Relaxed structures from a DFT study of interstitial Si at the Si core of the Frank partial of vacancy type in SiC (P63mc)

They can include metastable forms and reference structures, such as a clean host or a free molecule. Learned potentials proposed many of the starting structures, and made any amorphous part.

The defect in the perfect supercell (C384Si385, charge +2), relaxed in r2SCAN:
769
Lattice="15.992 -20.1532 0 15.992 20.1532 0 0 0 12.3107" pbc="T T T"
Si 15.996 -15.116 -0.001
C 15.993 -13.232 0
C 30.213 -0.622 0.024
Si 17.063 17.758 1.298
C 29.196 -3.227 1.435
C 1.061 -0.533 1.427
Si 29.186 0.036 1.447
Si 15.111 -17.65 1.532
C 15.106 -15.758 1.541
Si 13.327 -15.118 1.538
Si 18.672 -15.107 1.534
C 13.328 -13.234 1.537
C 18.661 -13.225 1.537
Si 11.55 -12.598 1.536
Si 16.883 -12.597 1.537
C 11.551 -10.706 1.536
C 16.88 -10.705 1.537
C 22.209 -10.701 1.536
Si 7.998 -10.079 1.537
Si 13.327 -10.08 1.537
Si 18.656 -10.078 1.536
C 7.999 -8.19 1.537
C 13.327 -8.193 1.537
C 18.654 -8.192 1.536
C 23.98 -8.193 1.536
Si 9.778 -7.56 1.537
Si 15.103 -7.561 1.537
Si 20.428 -7.561 1.536
Si 25.752 -7.57 1.535
C 9.78 -5.666 1.537
C 15.104 -5.667 1.537
C 20.427 -5.666 1.536
C 25.75 -5.67 1.534
Si 8.008 -5.041 1.536
Si 13.33 -5.042 1.537
Si 18.651 -5.042 1.537
Si 23.969 -5.046 1.535
C 8.016 -3.151 1.536
C 13.333 -3.154 1.537
C 18.651 -3.153 1.537
C 23.968 -3.154 1.533
C 2.745 -3.143 1.508
Si 6.251 -2.515 1.534
Si 11.561 -2.521 1.536
Si 16.877 -2.521 1.537
Si 22.188 -2.522 1.535
Si 27.428 -2.532 1.475
C 6.25 -0.62 1.532
C 11.561 -0.626 1.536
C 16.879 -0.627 1.537
C 22.193 -0.627 1.535
C 27.456 -0.632 1.5
Si 8.027 0.003 1.535
Si 13.335 -0.002 1.536
Si 18.651 -0.001 1.536
Si 23.959 0 1.531
Si 2.805 0.058 1.488
C 2.714 1.925 1.53
C 8.016 1.891 1.535
C 13.335 1.887 1.536
C 18.656 1.888 1.536
C 23.979 1.887 1.535
C 29.308 1.885 1.539
Si 4.488 2.548 1.534
Si 9.791 2.52 1.536
Si 15.109 2.517 1.536
Si 20.429 2.52 1.536
Si 25.749 2.522 1.533
C 4.461 4.431 1.537
C 9.783 4.414 1.536
C 15.108 4.413 1.536
C 20.434 4.414 1.536
C 25.762 4.412 1.536
Si 8.009 5.04 1.536
Si 13.332 5.034 1.536
Si 18.657 5.037 1.536
Si 23.983 5.039 1.536
C 8 6.927 1.536
C 13.328 6.923 1.536
C 18.659 6.927 1.536
C 23.988 6.926 1.536
Si 11.55 7.549 1.536
Si 6.224 7.561 1.535
Si 16.882 7.552 1.536
Si 22.21 7.558 1.536
C 11.544 9.443 1.536
C 16.88 9.451 1.536
C 22.212 9.453 1.536
Si 7.992 10.071 1.536
Si 13.319 10.055 1.534
Si 18.658 10.072 1.536
C 13.31 11.946 1.531
C 18.656 11.969 1.536
Si 15.085 12.548 1.514
Si 20.44 12.595 1.537
C 15.064 14.444 1.497
C 20.436 14.494 1.538
Si 13.277 15.042 1.503
Si 18.666 15.116 1.526
C 16.015 -18.307 3.075
Si 17.818 -17.613 3.075
C 17.777 -15.735 3.075
Si 15.996 -15.117 3.075
C 10.661 -13.23 3.075
C 15.994 -13.234 3.075
C 21.329 -13.219 3.075
Si 14.216 -12.599 3.075
Si 19.551 -12.592 3.075
C 8.885 -10.703 3.075
C 14.215 -10.707 3.075
C 19.545 -10.701 3.075
Si 10.663 -10.08 3.075
Si 15.992 -10.08 3.075
Si 21.32 -10.078 3.075
C 10.664 -8.192 3.075
C 15.991 -8.193 3.075
C 21.317 -8.191 3.075
Si 7.113 -7.559 3.075
Si 12.441 -7.561 3.075
Si 17.766 -7.56 3.075
Si 23.09 -7.563 3.075
C 7.114 -5.662 3.075
C 12.443 -5.667 3.075
C 17.766 -5.667 3.075
C 23.09 -5.666 3.075
Si 26.627 -5.057 3.075
Si 5.343 -5.037 3.075
Si 10.67 -5.042 3.075
Si 15.991 -5.042 3.075
Si 21.31 -5.043 3.075
C 10.674 -3.153 3.075
C 15.992 -3.154 3.075
C 21.31 -3.154 3.075
C 26.629 -3.152 3.075
C 5.356 -3.145 3.075
Si 29.604 -2.618 3.075
Si 3.6 -2.495 3.075
Si 8.905 -2.519 3.075
Si 14.219 -2.522 3.075
Si 19.534 -2.521 3.075
Si 24.836 -2.521 3.075
C 29.726 -0.802 3.075
C 3.6 -0.598 3.075
C 8.903 -0.624 3.075
C 14.22 -0.627 3.075
C 19.537 -0.626 3.075
C 24.842 -0.629 3.075
Si 0.392 0.018 3.075
Si 5.384 0.013 3.075
Si 10.679 -0.001 3.075
Si 15.993 -0.002 3.075
Si 21.307 -0.001 3.075
Si 26.599 0 3.075
C 5.361 1.901 3.075
C 10.674 1.888 3.075
C 15.995 1.887 3.075
C 21.318 1.887 3.075
C 26.641 1.882 3.075
Si 7.137 2.527 3.075
Si 12.449 2.518 3.075
Si 17.769 2.518 3.075
Si 23.09 2.521 3.075
Si 28.409 2.525 3.075
C 7.122 4.419 3.075
C 12.445 4.412 3.075
C 17.771 4.414 3.075
C 23.098 4.413 3.075
C 28.427 4.408 3.075
Si 10.67 5.035 3.075
Si 15.995 5.034 3.075
Si 21.32 5.038 3.075
Si 26.647 5.039 3.075
Si 5.35 5.053 3.075
C 10.663 6.923 3.075
C 15.994 6.925 3.075
C 21.323 6.927 3.075
Si 14.216 7.549 3.075
Si 8.886 7.554 3.075
Si 19.546 7.556 3.075
Si 24.875 7.557 3.075
C 8.88 9.448 3.075
C 14.212 9.447 3.075
C 19.546 9.454 3.075
Si 10.654 10.063 3.075
Si 15.99 10.063 3.075
Si 21.325 10.075 3.075
C 10.649 11.955 3.075
C 15.982 11.965 3.075
C 21.324 11.966 3.075
Si 12.422 12.566 3.075
Si 17.771 12.581 3.075
C 12.419 14.47 3.075
C 17.753 14.508 3.075
Si 15.915 14.902 3.075
Si 15.879 17.192 3.075
C 15.045 18.921 3.075
Si 15.111 -17.65 4.619
C 15.106 -15.758 4.609
Si 13.327 -15.118 4.613
Si 18.672 -15.107 4.617
C 13.328 -13.234 4.614
C 18.661 -13.225 4.614
Si 11.55 -12.598 4.614
Si 16.883 -12.597 4.614
C 11.551 -10.706 4.614
C 16.88 -10.705 4.614
C 22.209 -10.701 4.615
Si 7.998 -10.079 4.614
Si 13.327 -10.08 4.614
Si 18.656 -10.078 4.614
C 7.999 -8.19 4.614
C 13.327 -8.193 4.614
C 18.654 -8.192 4.614
C 23.98 -8.193 4.614
Si 9.778 -7.56 4.614
Si 15.103 -7.561 4.614
Si 20.428 -7.561 4.614
Si 25.752 -7.57 4.616
C 9.78 -5.666 4.614
C 15.104 -5.667 4.614
C 20.427 -5.666 4.614
C 25.75 -5.67 4.617
Si 8.008 -5.041 4.614
Si 13.33 -5.042 4.614
Si 18.651 -5.042 4.614
Si 23.969 -5.046 4.616
C 8.016 -3.151 4.614
C 13.333 -3.154 4.614
C 18.651 -3.153 4.614
C 23.968 -3.154 4.618
C 2.745 -3.143 4.642
Si 6.251 -2.515 4.616
Si 11.561 -2.521 4.614
Si 16.877 -2.521 4.614
Si 22.188 -2.522 4.615
C 6.25 -0.62 4.618
C 11.561 -0.626 4.614
C 16.879 -0.627 4.614
C 22.193 -0.627 4.616
Si 8.027 0.003 4.616
Si 13.335 -0.002 4.614
Si 18.651 -0.001 4.614
Si 23.959 0 4.619
C 2.714 1.924 4.621
C 8.016 1.891 4.616
C 13.335 1.887 4.614
C 18.656 1.888 4.614
C 23.979 1.887 4.616
C 29.308 1.885 4.612
Si 4.488 2.548 4.617
Si 9.791 2.52 4.615
Si 15.109 2.517 4.614
Si 20.429 2.52 4.614
Si 25.749 2.522 4.617
C 4.461 4.431 4.614
C 9.783 4.414 4.615
C 15.108 4.413 4.614
C 20.434 4.414 4.614
C 25.762 4.412 4.614
Si 8.009 5.04 4.615
Si 13.332 5.034 4.614
Si 18.657 5.037 4.614
Si 23.983 5.039 4.614
C 8 6.927 4.615
C 13.328 6.923 4.614
C 18.659 6.927 4.614
C 23.988 6.926 4.614
Si 11.55 7.549 4.614
Si 6.224 7.561 4.615
Si 16.882 7.552 4.614
Si 22.21 7.558 4.614
C 11.544 9.443 4.614
C 16.88 9.451 4.614
C 22.212 9.453 4.614
Si 7.992 10.071 4.615
Si 13.319 10.055 4.616
Si 18.658 10.072 4.614
C 13.31 11.946 4.619
C 18.656 11.969 4.614
Si 15.085 12.548 4.636
Si 20.44 12.595 4.614
C 20.436 14.494 4.612
Si 13.277 15.042 4.648
Si 18.666 15.116 4.624
C 29.196 -3.227 4.716
Si 27.428 -2.532 4.676
C 27.456 -0.632 4.65
C 1.061 -0.533 4.723
Si 29.186 0.036 4.703
Si 2.805 0.058 4.662
C 15.064 14.444 4.654
Si 17.063 17.758 4.852
C 30.213 -0.622 6.127
Si 16.017 -20.109 6.176
C 16 -18.245 6.162
Si 17.791 -17.616 6.157
C 17.776 -15.733 6.154
Si 15.996 -15.116 6.152
C 10.661 -13.229 6.153
C 15.993 -13.232 6.151
C 21.328 -13.223 6.155
Si 14.216 -12.597 6.152
Si 19.55 -12.593 6.154
C 8.885 -10.702 6.153
C 14.215 -10.706 6.152
C 19.544 -10.702 6.153
Si 10.663 -10.079 6.153
Si 15.991 -10.079 6.152
Si 21.32 -10.079 6.154
C 10.664 -8.192 6.152
C 15.99 -8.193 6.152
C 21.316 -8.191 6.153
Si 7.114 -7.56 6.153
Si 12.441 -7.561 6.153
Si 17.765 -7.56 6.153
Si 23.089 -7.563 6.154
C 7.117 -5.665 6.153
C 12.443 -5.667 6.153
C 17.765 -5.667 6.152
C 23.088 -5.668 6.154
Si 26.62 -5.061 6.168
Si 5.347 -5.042 6.155
Si 10.67 -5.042 6.153
Si 15.99 -5.042 6.152
Si 21.309 -5.043 6.154
C 5.375 -3.153 6.163
C 10.674 -3.153 6.153
C 15.992 -3.154 6.152
C 21.309 -3.154 6.154
C 26.592 -3.168 6.191
Si 3.629 -2.511 6.184
Si 8.905 -2.52 6.154
Si 14.219 -2.522 6.152
Si 19.533 -2.521 6.153
Si 24.825 -2.524 6.171
C 3.629 -0.616 6.186
C 8.904 -0.625 6.154
C 14.22 -0.627 6.152
C 19.537 -0.626 6.154
C 24.839 -0.628 6.166
Si 5.392 0.012 6.17
Si 10.68 -0.001 6.154
Si 15.993 -0.002 6.152
Si 21.307 -0.001 6.155
Si 26.595 0.009 6.186
C 5.358 1.897 6.157
C 10.675 1.887 6.154
C 15.995 1.887 6.153
C 21.317 1.888 6.154
C 26.641 1.89 6.159
Si 7.135 2.527 6.156
Si 12.45 2.518 6.153
Si 17.769 2.519 6.153
Si 23.089 2.521 6.155
Si 28.415 2.53 6.166
C 7.12 4.418 6.154
C 12.445 4.412 6.153
C 17.771 4.414 6.153
C 23.097 4.414 6.153
C 28.429 4.413 6.154
Si 5.346 5.047 6.156
Si 10.67 5.035 6.154
Si 15.995 5.035 6.153
Si 21.32 5.039 6.153
Si 26.647 5.041 6.154
C 10.664 6.923 6.154
C 15.994 6.925 6.153
C 21.323 6.928 6.153
Si 14.217 7.549 6.154
Si 8.886 7.554 6.154
Si 19.546 7.557 6.153
Si 24.875 7.558 6.153
C 8.88 9.447 6.154
C 14.215 9.446 6.154
C 19.546 9.454 6.153
Si 10.654 10.063 6.154
Si 15.993 10.061 6.158
Si 21.325 10.075 6.153
C 10.647 11.952 6.156
C 15.993 11.952 6.161
C 21.324 11.967 6.152
Si 12.419 12.567 6.166
Si 17.769 12.59 6.155
C 12.405 14.459 6.178
C 17.768 14.495 6.154
Si 15.995 15.105 6.164
C 15.999 17.01 6.202
Si 14.208 17.633 6.169
Si 15.104 -17.619 7.698
C 15.104 -15.735 7.693
Si 13.326 -15.11 7.694
Si 18.667 -15.109 7.693
C 13.326 -13.228 7.692
C 18.66 -13.226 7.692
Si 11.549 -12.595 7.692
Si 16.882 -12.596 7.691
C 11.55 -10.703 7.692
C 16.879 -10.705 7.691
C 22.208 -10.702 7.693
Si 7.998 -10.078 7.692
Si 13.327 -10.079 7.691
Si 18.655 -10.079 7.692
C 7.999 -8.19 7.692
C 13.327 -8.193 7.691
C 18.653 -8.192 7.692
C 23.978 -8.195 7.693
Si 9.778 -7.56 7.692
Si 15.103 -7.561 7.692
Si 20.426 -7.561 7.692
Si 25.75 -7.571 7.696
C 9.781 -5.666 7.692
C 15.105 -5.667 7.691
C 20.425 -5.667 7.691
C 25.742 -5.676 7.7
Si 8.009 -5.042 7.692
Si 13.331 -5.042 7.691
Si 18.649 -5.042 7.691
Si 23.964 -5.048 7.697
C 8.021 -3.153 7.695
C 13.334 -3.154 7.691
C 18.649 -3.153 7.691
C 23.957 -3.158 7.702
C 29.307 -3.154 7.694
C 2.682 -3.142 7.695
Si 6.258 -2.517 7.7
Si 11.563 -2.522 7.691
Si 16.875 -2.521 7.691
Si 22.184 -2.522 7.697
Si 27.518 -2.525 7.701
C 0.901 -0.619 7.7
C 6.258 -0.623 7.702
C 11.563 -0.627 7.691
C 16.877 -0.627 7.691
C 22.192 -0.626 7.696
C 27.533 -0.628 7.692
Si 2.694 0.009 7.699
Si 8.03 0.002 7.697
Si 13.337 -0.002 7.691
Si 18.649 -0.001 7.691
Si 23.959 0.002 7.701
Si 29.311 0.002 7.697
C 2.679 1.893 7.693
C 8.016 1.89 7.694
C 13.335 1.886 7.692
C 18.655 1.888 7.691
C 23.978 1.889 7.695
C 29.319 1.886 7.691
Si 4.463 2.527 7.693
Si 9.791 2.52 7.693
Si 15.109 2.517 7.692
Si 20.428 2.521 7.692
Si 25.75 2.526 7.697
C 4.451 4.418 7.691
C 9.782 4.414 7.693
C 15.108 4.412 7.692
C 20.434 4.415 7.692
C 25.761 4.416 7.693
Si 8.008 5.039 7.693
Si 13.332 5.034 7.692
Si 18.657 5.037 7.692
Si 23.983 5.041 7.692
C 7.999 6.926 7.693
C 13.329 6.923 7.692
C 18.659 6.927 7.692
C 23.987 6.927 7.692
Si 6.223 7.559 7.693
Si 11.552 7.551 7.692
Si 16.883 7.552 7.693
Si 22.21 7.559 7.692
C 11.549 9.447 7.692
C 16.883 9.448 7.694
C 22.212 9.454 7.692
Si 7.991 10.07 7.693
Si 13.325 10.062 7.694
Si 18.659 10.073 7.692
C 13.323 11.954 7.696
C 18.658 11.967 7.692
Si 15.098 12.585 7.695
Si 20.439 12.595 7.692
C 15.096 14.488 7.693
C 20.439 14.494 7.692
Si 13.314 15.101 7.697
Si 18.667 15.115 7.695
Si 16.895 17.639 7.731
C 15.996 -18.259 9.231
Si 17.78 -17.626 9.231
C 17.774 -15.737 9.231
Si 15.997 -15.108 9.231
C 10.661 -13.227 9.231
C 15.994 -13.227 9.231
C 21.326 -13.226 9.231
Si 14.216 -12.595 9.231
Si 19.549 -12.594 9.231
C 8.885 -10.702 9.231
C 14.215 -10.704 9.231
C 19.544 -10.702 9.231
Si 10.662 -10.079 9.231
Si 15.991 -10.079 9.231
Si 21.319 -10.079 9.231
C 10.664 -8.192 9.231
C 15.99 -8.193 9.231
C 21.314 -8.192 9.231
Si 7.113 -7.559 9.231
Si 12.441 -7.561 9.231
Si 17.765 -7.56 9.231
Si 23.086 -7.565 9.231
C 7.115 -5.663 9.231
C 12.444 -5.667 9.231
C 17.765 -5.667 9.231
C 23.081 -5.671 9.231
Si 26.635 -5.051 9.231
Si 5.344 -5.039 9.231
Si 10.671 -5.042 9.231
Si 15.99 -5.042 9.231
Si 21.305 -5.044 9.231
C 10.678 -3.154 9.231
C 15.992 -3.154 9.231
C 21.301 -3.155 9.231
C 26.635 -3.158 9.231
C 5.352 -3.147 9.231
Si 3.583 -2.513 9.231
Si 8.912 -2.52 9.231
Si 14.219 -2.522 9.231
Si 19.529 -2.521 9.231
Si 24.851 -2.523 9.231
C 3.577 -0.62 9.231
C 8.913 -0.626 9.231
C 14.22 -0.627 9.231
C 19.533 -0.626 9.231
C 24.864 -0.627 9.231
C 30.211 -0.627 9.231
Si 0.008 0.011 9.231
Si 5.362 0.005 9.231
Si 10.684 -0.001 9.231
Si 15.993 -0.002 9.231
Si 21.302 0.001 9.231
Si 26.638 0.001 9.231
C 5.347 1.891 9.231
C 10.677 1.887 9.231
C 15.995 1.887 9.231
C 21.315 1.889 9.231
C 26.648 1.887 9.231
Si 7.128 2.522 9.231
Si 12.451 2.518 9.231
Si 17.769 2.519 9.231
Si 23.087 2.524 9.231
Si 28.423 2.522 9.231
C 7.117 4.415 9.231
C 12.446 4.412 9.231
C 17.771 4.414 9.231
C 23.096 4.416 9.231
C 28.429 4.412 9.231
Si 5.341 5.042 9.231
Si 10.67 5.036 9.231
Si 15.995 5.034 9.231
Si 21.319 5.04 9.231
Si 26.649 5.042 9.231
C 10.665 6.924 9.231
C 15.994 6.923 9.231
C 21.323 6.928 9.231
Si 14.218 7.55 9.231
Si 8.888 7.555 9.231
Si 19.546 7.557 9.231
Si 24.875 7.558 9.231
C 8.883 9.449 9.231
C 14.217 9.446 9.231
C 19.547 9.454 9.231
Si 10.659 10.066 9.231
Si 15.993 10.068 9.231
Si 21.325 10.076 9.231
C 10.655 11.957 9.231
C 15.992 11.963 9.231
C 21.325 11.966 9.231
Si 12.429 12.583 9.231
Si 17.77 12.593 9.231
C 12.426 14.484 9.231
C 17.769 14.494 9.231
Si 15.991 15.106 9.231
C 15.989 16.998 9.231
Si 14.209 17.629 9.231
Si 16.895 17.639 10.73
Si 15.104 -17.619 10.763
C 15.104 -15.735 10.768
Si 13.326 -15.11 10.768
Si 18.667 -15.109 10.768
C 13.326 -13.228 10.77
C 18.66 -13.226 10.769
Si 11.549 -12.595 10.769
Si 16.882 -12.596 10.77
C 11.55 -10.703 10.77
C 16.879 -10.705 10.77
C 22.208 -10.702 10.768
Si 7.998 -10.078 10.77
Si 13.327 -10.079 10.77
Si 18.655 -10.079 10.77
C 7.999 -8.19 10.769
C 13.327 -8.193 10.77
C 18.653 -8.192 10.77
C 23.978 -8.195 10.768
Si 9.778 -7.56 10.77
Si 15.103 -7.561 10.77
Si 20.426 -7.561 10.77
Si 25.75 -7.571 10.765
C 9.781 -5.666 10.769
C 15.105 -5.667 10.77
C 20.425 -5.667 10.77
C 25.742 -5.676 10.761
Si 8.009 -5.042 10.769
Si 13.331 -5.042 10.77
Si 18.649 -5.042 10.77
Si 23.964 -5.048 10.765
C 8.021 -3.153 10.766
C 13.334 -3.154 10.77
C 18.649 -3.153 10.77
C 23.957 -3.158 10.759
C 29.307 -3.154 10.767
C 2.682 -3.142 10.766
Si 6.258 -2.517 10.761
Si 11.563 -2.522 10.77
Si 16.875 -2.521 10.77
Si 22.183 -2.522 10.764
Si 27.518 -2.525 10.76
C 0.901 -0.619 10.761
C 6.258 -0.623 10.759
C 11.563 -0.627 10.77
C 16.877 -0.627 10.77
C 22.192 -0.626 10.765
C 27.533 -0.628 10.769
Si 2.694 0.009 10.762
Si 8.03 0.002 10.764
Si 13.337 -0.002 10.77
Si 18.649 -0.001 10.77
Si 23.959 0.002 10.76
Si 29.311 0.002 10.764
C 2.679 1.893 10.769
C 8.016 1.89 10.767
C 13.335 1.886 10.77
C 18.655 1.888 10.77
C 23.978 1.889 10.767
C 29.319 1.886 10.77
Si 4.463 2.527 10.768
Si 9.791 2.52 10.768
Si 15.109 2.517 10.77
Si 20.428 2.521 10.77
Si 25.75 2.526 10.764
C 4.451 4.418 10.77
C 9.782 4.414 10.769
C 15.108 4.412 10.77
C 20.434 4.415 10.77
C 25.761 4.416 10.768
Si 8.008 5.039 10.768
Si 13.332 5.034 10.769
Si 18.657 5.037 10.77
Si 23.983 5.041 10.769
C 7.999 6.926 10.768
C 13.329 6.923 10.769
C 18.659 6.927 10.769
C 23.987 6.927 10.77
Si 6.223 7.559 10.768
Si 11.552 7.551 10.769
Si 16.883 7.552 10.768
Si 22.21 7.559 10.77
C 11.549 9.447 10.769
C 16.883 9.448 10.767
C 22.212 9.454 10.77
Si 7.991 10.07 10.769
Si 13.325 10.062 10.767
Si 18.659 10.073 10.769
C 13.323 11.954 10.765
C 18.658 11.967 10.769
Si 15.098 12.585 10.766
Si 20.439 12.595 10.769
C 15.096 14.488 10.768
C 20.439 14.494 10.77
Si 13.314 15.101 10.764
Si 18.667 15.115 10.766
Si 16.017 -20.109 12.285
C 16 -18.246 12.299
Si 17.791 -17.616 12.304
C 17.776 -15.733 12.308
C 10.661 -13.229 12.308
C 21.328 -13.223 12.307
Si 14.216 -12.597 12.309
Si 19.55 -12.593 12.307
C 8.885 -10.702 12.309
C 14.215 -10.706 12.309
C 19.544 -10.702 12.308
Si 10.663 -10.079 12.309
Si 15.991 -10.079 12.309
Si 21.32 -10.079 12.308
C 10.664 -8.192 12.309
C 15.99 -8.193 12.309
C 21.316 -8.191 12.308
Si 7.114 -7.56 12.308
Si 12.441 -7.561 12.309
Si 17.765 -7.56 12.309
Si 23.089 -7.563 12.307
C 7.117 -5.665 12.309
C 12.443 -5.667 12.308
C 17.765 -5.667 12.309
C 23.088 -5.668 12.307
Si 26.62 -5.061 12.293
Si 5.347 -5.042 12.306
Si 10.67 -5.042 12.308
Si 15.99 -5.042 12.309
Si 21.309 -5.043 12.308
C 5.375 -3.153 12.298
C 10.674 -3.153 12.308
C 15.992 -3.154 12.309
C 21.309 -3.154 12.307
C 26.592 -3.168 12.27
Si 3.629 -2.511 12.277
Si 8.905 -2.52 12.307
Si 14.219 -2.522 12.309
Si 19.533 -2.521 12.308
Si 24.825 -2.524 12.29
C 3.629 -0.616 12.275
C 8.904 -0.625 12.307
C 14.22 -0.627 12.309
C 19.537 -0.626 12.308
C 24.839 -0.628 12.296
Si 5.392 0.012 12.291
Si 10.68 -0.001 12.308
Si 15.993 -0.002 12.309
Si 21.307 -0.001 12.306
Si 26.595 0.009 12.275
C 5.358 1.897 12.304
C 10.675 1.887 12.307
C 15.995 1.887 12.309
C 21.317 1.888 12.308
C 26.641 1.89 12.302
Si 7.135 2.527 12.305
Si 12.45 2.518 12.308
Si 17.769 2.519 12.309
Si 23.089 2.522 12.306
Si 28.415 2.53 12.295
C 7.12 4.418 12.307
C 12.445 4.412 12.308
C 17.771 4.414 12.308
C 23.097 4.414 12.308
C 28.429 4.413 12.308
Si 5.346 5.047 12.305
Si 10.67 5.035 12.307
Si 15.995 5.035 12.308
Si 21.32 5.039 12.308
Si 26.647 5.041 12.308
C 10.664 6.923 12.307
C 15.994 6.925 12.308
C 21.323 6.928 12.308
Si 14.217 7.549 12.307
Si 8.886 7.554 12.307
Si 19.546 7.557 12.308
Si 24.875 7.558 12.308
C 8.88 9.447 12.307
C 14.215 9.446 12.307
C 19.546 9.454 12.309
Si 10.654 10.063 12.307
Si 15.993 10.061 12.304
Si 21.325 10.075 12.308
C 10.647 11.952 12.305
C 15.993 11.952 12.3
C 21.324 11.967 12.309
Si 12.419 12.567 12.295
Si 17.769 12.59 12.306
C 12.405 14.459 12.283
C 17.768 14.495 12.307
Si 15.995 15.105 12.297
C 15.999 17.01 12.26
Si 14.208 17.633 12.292
